Relaxed structures: P42/mnm RuO2(100) on P2/c YTaO4(001)

6 cells of RuO2(100) on 3 of YTaO4(001), with [01-1] along [010]; the film is strained by +0.7% and −0.8% in the plane and +0.3% along its normal. The learned potential PET-MAD placed the film on the substrate, for up to three pairs of terminations. DFT then relaxed up to 6 Å on each side of the interface, with the rest of the substrate held and the rest of the film rigid, and the same atoms of each slab alone.

The interface (156 O, 36 Ru, 21 Ta and 21 Y atoms), relaxed in r2SCAN+rVV10:
234
Lattice="0 5.4317 0 -15.3247 0 0 0 0 44.8" pbc="T T F"
O -15.123 2.719 6.596
O -10.015 2.719 6.596
O -4.907 2.719 6.596
O -12.018 0.319 6.767
O -6.91 0.319 6.767
O -1.802 0.319 6.767
Ta -10.916 1.507 7.643
Ta -5.808 1.507 7.643
Ta -0.699 1.507 7.643
Y -13.495 4.14 7.685
Y -8.387 4.14 7.685
Y -3.278 4.14 7.685
O -14.704 0.375 8.395
O -9.596 0.375 8.395
O -4.487 0.375 8.395
O -12.231 2.471 8.735
O -7.123 2.471 8.735
O -2.015 2.471 8.735
O -14.879 2.992 9.206
O -9.77 2.992 9.206
O -4.662 2.992 9.206
O -12.284 5.033 9.46
O -7.175 5.033 9.46
O -2.067 5.033 9.46
Y -13.68 1.291 10.286
Y -8.571 1.291 10.286
Y -3.463 1.291 10.286
Ta -11.111 3.819 10.297
Ta -6.002 3.819 10.297
Ta -0.894 3.819 10.297
O -15.076 5.043 11.104
O -9.968 5.043 11.104
O -4.86 5.043 11.104
O -12.457 3.033 11.511
O -7.348 3.033 11.511
O -2.24 3.033 11.511
O -15.19 2.419 11.722
O -10.082 2.419 11.722
O -4.973 2.419 11.722
O -12.599 0.444 12.138
O -7.491 0.444 12.138
O -2.383 0.444 12.138
Ta -11.417 1.658 12.931
Ta -6.309 1.658 12.931
Ta -1.201 1.658 12.931
Y -13.971 4.16 12.931
Y -8.863 4.16 12.931
Y -3.755 4.16 12.931
O -10.236 0.444 13.724
O -5.127 0.444 13.724
O -0.019 0.444 13.724
O -12.748 2.378 14.206
O -7.64 2.378 14.206
O -2.532 2.378 14.206
O -10.387 3.053 14.285
O -5.279 3.053 14.285
O -0.17 3.053 14.285
O -12.9 4.988 14.767
O -7.791 4.988 14.767
O -2.683 4.988 14.767
Y -14.272 1.271 15.56
Y -9.164 1.271 15.56
Y -4.056 1.271 15.56
Ta -11.718 3.774 15.56
Ta -6.61 3.774 15.56
Ta -1.502 3.774 15.56
O -10.536 4.988 16.353
O -5.428 4.988 16.353
O -0.32 4.988 16.353
O -13.049 3.053 16.835
O -7.941 3.053 16.835
O -2.833 3.053 16.835
O -10.687 2.378 16.914
O -5.579 2.378 16.914
O -0.471 2.378 16.914
O -13.2 0.444 17.397
O -8.092 0.444 17.397
O -2.984 0.444 17.397
Ta -12.019 1.658 18.189
Ta -6.91 1.658 18.189
Ta -1.802 1.658 18.189
Y -14.573 4.16 18.189
Y -9.465 4.16 18.189
Y -4.356 4.16 18.189
O -10.837 0.444 18.982
O -5.729 0.444 18.982
O -0.621 0.444 18.982
O -8.232 2.402 19.424
O -3.134 2.428 19.41
O -13.352 2.315 19.466
O -0.772 3.108 19.469
O -5.865 3.081 19.575
O -11.009 3.051 19.717
O -13.416 4.883 19.971
O -8.392 4.994 19.988
O -3.253 5.05 20.018
Y -9.819 1.235 20.837
Y -4.593 1.347 20.759
Ta -7.215 3.81 20.782
Ta -2.011 3.838 20.759
Y -14.776 1.103 20.876
Ta -12.405 3.718 21.02
O -6.144 5.179 21.612
O -0.876 4.943 21.756
O -8.469 2.869 21.936
O -3.479 3.16 21.94
O -11.064 4.879 21.871
O -1.177 2.342 21.991
O -13.692 2.683 22.025
O -6.065 2.521 22.244
O -11.234 2.113 22.424
O -13.492 5.234 22.457
O -8.579 0.279 22.588
O -3.581 0.647 22.674
Ta -7.323 1.463 23.298
Y -4.921 4.378 23.303
Ta -2.573 2.061 23.429
Y -15.047 3.763 23.404
Y -9.654 3.913 23.534
Ta -12.154 0.718 23.565
O -6.114 0.519 24.38
O -0.883 2.101 24.41
O -3.197 3.646 24.39
O -8.359 2.39 24.54
O -11.385 4.685 24.522
O -13.574 0.968 24.731
O -11.028 1.803 25.044
O -5.818 3.364 25.109
O -0.789 5.004 25.093
O -3.226 1.316 25.234
O -13.653 3.627 25.227
O -8.528 5.145 25.219
Ru -11.883 3.326 26.047
Ru -1.444 1.159 26.081
Ru -9.279 1.367 26.058
Ru -4.087 3.027 26.093
Ru -6.717 4.909 26.059
Ru -14.436 5.16 26.091
O -10.038 3.065 26.824
O -4.868 4.712 26.845
O -7.489 1.125 26.888
O -2.299 2.834 26.911
O -12.636 4.884 26.934
O -15.081 1.316 27.018
O -10.052 0.316 27.411
O -4.919 2.027 27.437
O -12.537 2.175 27.419
O -7.466 3.86 27.421
O -2.326 0.175 27.466
O -15.12 3.98 27.474
Ru -4.128 0.402 28.263
Ru -11.802 0.538 28.29
Ru -6.703 2.244 28.265
Ru -14.298 2.385 28.34
Ru -1.571 4.031 28.289
Ru -9.259 4.107 28.257
O -5.907 0.623 29.124
O -8.485 2.483 29.127
O -3.354 4.235 29.139
O -11.026 4.328 29.141
O -13.556 0.749 29.193
O -0.752 2.49 29.207
O -3.355 1.544 29.658
O -10.992 1.6 29.67
O -13.533 3.444 29.689
O -5.913 3.356 29.66
O -8.461 5.194 29.66
O -0.812 5.188 29.668
Ru -9.232 1.376 30.53
Ru -1.58 1.363 30.529
Ru -11.776 3.205 30.543
Ru -4.137 3.164 30.527
Ru -14.347 5.018 30.539
Ru -6.686 4.983 30.524
O -15.125 1.172 31.396
O -7.462 1.172 31.396
O -10.017 2.983 31.396
O -2.354 2.983 31.396
O -12.571 4.793 31.396
O -4.908 4.793 31.396
O -10.019 0.268 31.896
O -2.356 0.268 31.896
O -12.573 2.078 31.896
O -4.91 2.078 31.896
O -15.127 3.889 31.896
O -7.465 3.889 31.896
Ru -11.786 0.468 32.767
Ru -4.123 0.468 32.767
Ru -14.34 2.278 32.767
Ru -6.678 2.278 32.767
Ru -9.232 4.089 32.767
Ru -1.569 4.089 32.767
O -13.559 0.673 33.627
O -5.897 0.673 33.627
O -8.451 2.483 33.627
O -0.789 2.483 33.627
O -11.005 4.294 33.627
O -3.343 4.294 33.627
O -11.006 1.58 34.151
O -3.344 1.58 34.151
O -13.56 3.39 34.151
O -5.898 3.39 34.151
O -8.452 5.201 34.151
O -0.79 5.201 34.151
Ru -9.229 1.381 35.015
Ru -1.567 1.381 35.015
Ru -11.783 3.192 35.015
Ru -4.121 3.192 35.015
Ru -14.337 5.002 35.015
Ru -6.675 5.002 35.015
O -15.117 1.181 35.877
O -7.454 1.181 35.877
O -10.008 2.991 35.877
O -2.346 2.991 35.877
O -12.562 4.802 35.877
O -4.9 4.802 35.877
O -9.992 0.294 36.42
O -2.329 0.294 36.42
O -12.546 2.105 36.42
O -4.884 2.105 36.42
O -15.1 3.915 36.42
O -7.438 3.915 36.42
Ru -11.83 0.41 37.263
Ru -4.167 0.41 37.263
Ru -14.384 2.22 37.263
Ru -6.721 2.22 37.263
Ru -9.276 4.031 37.263
Ru -1.613 4.031 37.263
O -13.443 0.844 38.178
O -5.78 0.844 38.178
O -8.335 2.655 38.178
O -0.672 2.655 38.178
O -10.889 4.465 38.178
O -3.226 4.465 38.178

The strained slab of P42/mnm RuO2(100) alone (72 O and 36 Ru atoms), relaxed in r2SCAN+rVV10:
108
Lattice="0 5.4317 0 -15.3247 0 0 0 0 26.88" pbc="T T F"
O -10.848 1.78 6.901
O -3.186 1.78 6.902
O -13.402 3.591 6.902
O -5.74 3.591 6.902
O -8.294 5.401 6.901
O -0.632 5.401 6.902
Ru -9.252 1.327 7.834
Ru -1.589 1.327 7.834
Ru -11.806 3.138 7.834
Ru -4.144 3.138 7.834
Ru -14.36 4.948 7.834
Ru -6.698 4.948 7.834
O -15.077 1.217 8.675
O -7.414 1.217 8.675
O -9.969 3.028 8.675
O -2.306 3.028 8.675
O -12.523 4.838 8.675
O -4.86 4.838 8.675
O -9.986 0.285 9.222
O -2.324 0.285 9.222
O -12.54 2.096 9.222
O -4.878 2.096 9.222
O -15.094 3.906 9.222
O -7.432 3.906 9.222
Ru -11.76 0.486 10.078
Ru -4.098 0.486 10.078
Ru -14.314 2.297 10.078
Ru -6.652 2.297 10.078
Ru -9.206 4.107 10.078
Ru -1.544 4.107 10.078
O -13.542 0.678 10.939
O -5.88 0.678 10.939
O -8.434 2.488 10.939
O -0.772 2.488 10.939
O -10.988 4.299 10.939
O -3.326 4.299 10.939
O -10.99 1.581 11.462
O -3.328 1.58 11.462
O -13.544 3.391 11.462
O -5.882 3.391 11.462
O -8.436 5.202 11.462
O -0.773 5.202 11.462
Ru -9.217 1.376 12.326
Ru -1.555 1.376 12.326
Ru -11.771 3.187 12.326
Ru -4.109 3.187 12.326
Ru -14.325 4.997 12.326
Ru -6.663 4.997 12.326
O -15.103 1.177 13.188
O -7.441 1.177 13.188
O -9.995 2.987 13.188
O -2.332 2.987 13.188
O -12.549 4.798 13.188
O -4.886 4.798 13.188
O -9.997 0.272 13.688
O -2.335 0.272 13.688
O -12.551 2.083 13.688
O -4.889 2.083 13.688
O -15.105 3.893 13.688
O -7.443 3.893 13.688
Ru -11.764 0.472 14.559
Ru -4.102 0.472 14.559
Ru -14.318 2.283 14.559
Ru -6.656 2.283 14.559
Ru -9.21 4.093 14.559
Ru -1.548 4.093 14.559
O -13.538 0.677 15.418
O -5.875 0.677 15.418
O -8.429 2.488 15.418
O -0.767 2.488 15.418
O -10.983 4.298 15.418
O -3.321 4.298 15.418
O -10.985 1.584 15.943
O -3.322 1.584 15.943
O -13.539 3.395 15.943
O -5.876 3.395 15.943
O -8.43 5.205 15.943
O -0.768 5.205 15.943
Ru -9.207 1.386 16.807
Ru -1.545 1.386 16.807
Ru -11.761 3.196 16.807
Ru -4.099 3.196 16.807
Ru -14.316 5.007 16.807
Ru -6.653 5.007 16.807
O -15.095 1.185 17.669
O -7.433 1.185 17.669
O -9.987 2.996 17.669
O -2.324 2.996 17.669
O -12.541 4.806 17.669
O -4.878 4.806 17.669
O -9.97 0.299 18.212
O -2.308 0.299 18.212
O -12.524 2.109 18.212
O -4.862 2.109 18.212
O -15.078 3.92 18.212
O -7.416 3.92 18.212
Ru -11.808 0.414 19.055
Ru -4.146 0.414 19.055
Ru -14.362 2.225 19.055
Ru -6.7 2.225 19.055
Ru -9.254 4.035 19.055
Ru -1.591 4.035 19.055
O -13.421 0.849 19.969
O -5.759 0.849 19.969
O -8.313 2.659 19.969
O -0.65 2.659 19.969
O -10.867 4.47 19.969
O -3.205 4.47 19.969
